Relaxed structures from a DFT study of Cr on Si's site in Si (Fd-3m)

They can include metastable forms, forms that only their symmetry keeps from distorting, and reference structures, such as a clean host or a free molecule. Many lattices were held, and may come from another functional. Learned potentials proposed many of the starting structures, and made any amorphous part.

A supercell with the defect (1 Cr and 215 Si atoms, charge -1, net moment 3 μB), relaxed in HSE06:
216
Lattice="16.3327 0 0 0 0 16.3327 0 -16.3327 0" pbc="T T T"
Si 0.676 -15.657 0.675
Si 6.125 -15.654 0.677
Si 11.57 -15.656 0.677
Si 3.401 -12.932 0.675
Si 8.847 -12.934 0.68
Si 14.291 -12.931 0.68
Si 0.679 -10.208 0.677
Si 6.123 -10.209 0.681
Si 11.567 -10.214 0.682
Si 3.399 -7.485 0.68
Si 8.845 -7.488 0.682
Si 14.288 -7.501 0.695
Si 0.677 -4.763 0.677
Si 6.119 -4.766 0.682
Si 11.564 -4.768 0.69
Si 3.402 -2.042 0.68
Si 8.833 -2.045 0.694
Si 14.288 -2.044 0.678
Si 4.765 -14.29 2.036
Si 10.211 -14.293 2.04
Si 15.653 -14.292 2.04
Si 2.043 -11.568 2.036
Si 7.487 -11.57 2.041
Si 12.931 -11.571 2.043
Si 15.653 -8.85 2.045
Si 4.763 -8.846 2.041
Si 10.208 -8.849 2.043
Si 2.04 -6.122 2.04
Si 7.484 -6.125 2.043
Si 12.928 -6.129 2.048
Si 4.762 -3.402 2.043
Si 10.203 -3.404 2.048
Si 15.651 -3.402 2.041
Si 2.041 -0.68 2.04
Si 7.483 -0.679 2.044
Si 12.93 -0.682 2.041
Si 3.405 -15.65 3.397
Si 8.85 -15.653 3.402
Si 14.291 -15.653 3.403
Si 0.682 -12.927 3.397
Si 6.126 -12.93 3.402
Si 11.57 -12.933 3.403
Si 3.402 -10.207 3.402
Si 8.847 -10.209 3.404
Si 14.29 -10.203 3.397
Si 0.679 -7.483 3.402
Si 6.123 -7.486 3.405
Si 11.567 -7.488 3.409
Si 3.4 -4.763 3.404
Si 8.845 -4.766 3.409
Si 14.29 -4.763 3.405
Si 0.68 -2.041 3.403
Si 6.13 -2.042 3.397
Si 11.569 -2.042 3.405
Si 15.656 -11.552 4.747
Si 4.78 -0.676 4.747
Si 2.044 -14.289 4.758
Si 7.491 -14.29 4.763
Si 12.932 -14.29 4.765
Si 4.765 -11.568 4.763
Si 10.211 -11.57 4.765
Si 2.043 -8.841 4.763
Si 7.487 -8.846 4.765
Si 12.931 -8.849 4.766
Si 4.763 -6.122 4.765
Si 10.209 -6.124 4.77
Si 15.654 -6.122 4.767
Si 2.042 -3.401 4.765
Si 7.484 -3.402 4.767
Si 12.932 -3.4 4.769
Si 10.211 -0.679 4.767
Si 15.654 -0.679 4.765
Si 6.13 -15.65 6.122
Si 11.577 -15.658 6.132
Si 0.686 -15.647 6.12
Si 3.404 -12.929 6.124
Si 8.852 -12.931 6.126
Si 14.295 -12.903 6.097
Si 0.683 -10.202 6.122
Si 6.126 -10.207 6.125
Si 11.569 -10.208 6.128
Si 3.401 -7.48 6.127
Si 8.847 -7.485 6.129
Si 14.291 -7.485 6.126
Si 0.675 -4.755 6.133
Si 6.124 -4.763 6.129
Si 11.571 -4.762 6.132
Si 3.429 -2.037 6.098
Si 8.848 -2.042 6.126
Si 14.293 -2.039 6.131
Si 15.653 -14.253 7.447
Si 2.078 -0.68 7.449
Si 4.769 -14.289 7.484
Si 10.213 -14.294 7.489
Si 2.044 -11.563 7.484
Si 7.491 -11.568 7.485
Si 12.933 -11.57 7.485
Si 4.765 -8.841 7.485
Si 10.211 -8.844 7.489
Si 15.653 -8.845 7.487
Si 2.038 -6.12 7.489
Si 7.488 -6.121 7.489
Si 12.938 -6.12 7.491
Si 4.762 -3.4 7.486
Si 10.213 -3.395 7.491
Si 15.653 -3.391 7.501
Si 7.488 -0.679 7.487
Si 12.941 -0.679 7.501
Si 3.407 -15.647 8.841
Si 14.319 -15.608 8.802
Si 0.686 -12.925 8.841
Si 6.13 -12.927 8.845
Si 3.406 -10.202 8.845
Si 8.85 -10.207 8.848
Si 14.291 -10.208 8.848
Si 6.125 -7.482 8.848
Si 0.721 -2.012 8.805
Si 6.125 -2.041 8.848
Si 8.853 -15.657 8.852
Si 11.578 -12.938 8.853
Si 0.676 -7.48 8.852
Si 11.569 -7.481 8.851
Si 3.393 -4.755 8.854
Si 8.852 -4.763 8.852
Si 14.28 -4.749 8.865
Si 11.585 -2.053 8.865
Si 15.769 -0.558 10.082
Si 2.078 -14.255 10.207
Si 7.487 -14.292 10.207
Si 12.942 -14.307 10.207
Si 4.78 -11.553 10.204
Si 10.211 -11.572 10.207
Si 15.654 -11.571 10.207
Si 2.041 -8.845 10.207
Si 7.483 -8.849 10.207
Si 12.93 -8.846 10.21
Si 4.761 -6.121 10.207
Si 10.189 -6.143 10.218
Si 15.648 -6.117 10.212
Si 2.024 -3.39 10.208
Si 7.487 -3.402 10.21
Si 4.762 -0.679 10.207
Si 10.217 -0.684 10.212
Si 12.895 -3.438 10.253
Si 0.719 -15.613 11.538
Cr 14.376 -1.962 11.494
Si 6.125 -15.653 11.569
Si 11.585 -15.671 11.581
Si 3.429 -12.904 11.564
Si 8.848 -12.932 11.569
Si 14.293 -12.936 11.567
Si 0.68 -10.208 11.569
Si 6.13 -10.203 11.569
Si 11.57 -10.21 11.57
Si 3.402 -7.485 11.569
Si 8.834 -7.499 11.573
Si 14.288 -7.482 11.572
Si 6.123 -4.763 11.57
Si 11.541 -4.792 11.576
Si 0.661 -4.749 11.582
Si 3.396 -2.039 11.567
Si 8.851 -2.044 11.572
Si 4.761 -14.291 12.927
Si 10.213 -14.297 12.923
Si 15.653 -14.307 12.918
Si 2.042 -11.571 12.927
Si 7.484 -11.572 12.929
Si 12.932 -11.574 12.928
Si 10.204 -8.853 12.932
Si 4.762 -8.848 12.929
Si 15.65 -8.846 12.93
Si 2.037 -6.121 12.923
Si 7.48 -6.129 12.932
Si 12.921 -6.132 12.939
Si 4.759 -3.401 12.928
Si 10.202 -3.411 12.939
Si 2.024 -0.68 12.917
Si 7.487 -0.682 12.929
Si 15.605 -3.446 12.974
Si 12.892 -0.726 12.97
Si 3.393 -15.659 14.282
Si 8.851 -15.656 14.291
Si 14.279 -15.67 14.277
Si 0.674 -12.938 14.282
Si 6.124 -12.934 14.29
Si 11.571 -12.937 14.289
Si 3.399 -10.209 14.29
Si 8.845 -10.214 14.293
Si 14.29 -10.21 14.291
Si 0.677 -7.482 14.291
Si 6.119 -7.487 14.293
Si 11.565 -7.495 14.295
Si 3.396 -4.762 14.289
Si 8.839 -4.767 14.295
Si 14.283 -4.798 14.326
Si 0.661 -2.054 14.277
Si 6.123 -2.042 14.29
Si 11.539 -2.049 14.323
Si 2.038 -14.294 15.647
Si 7.488 -14.294 15.649
Si 12.938 -14.296 15.648
Si 4.763 -11.57 15.649
Si 15.653 -11.573 15.649
Si 2.04 -8.845 15.649
Si 2.037 -3.395 15.648
Si 4.76 -0.68 15.648
Si 15.648 -0.684 15.644
Si 10.209 -11.575 15.652
Si 12.928 -8.853 15.656
Si 7.484 -8.849 15.652
Si 4.758 -6.124 15.652
Si 10.206 -6.127 15.654
Si 15.643 -6.147 15.675
Si 7.479 -3.405 15.656
Si 12.921 -3.412 15.661
Si 10.188 -0.69 15.673
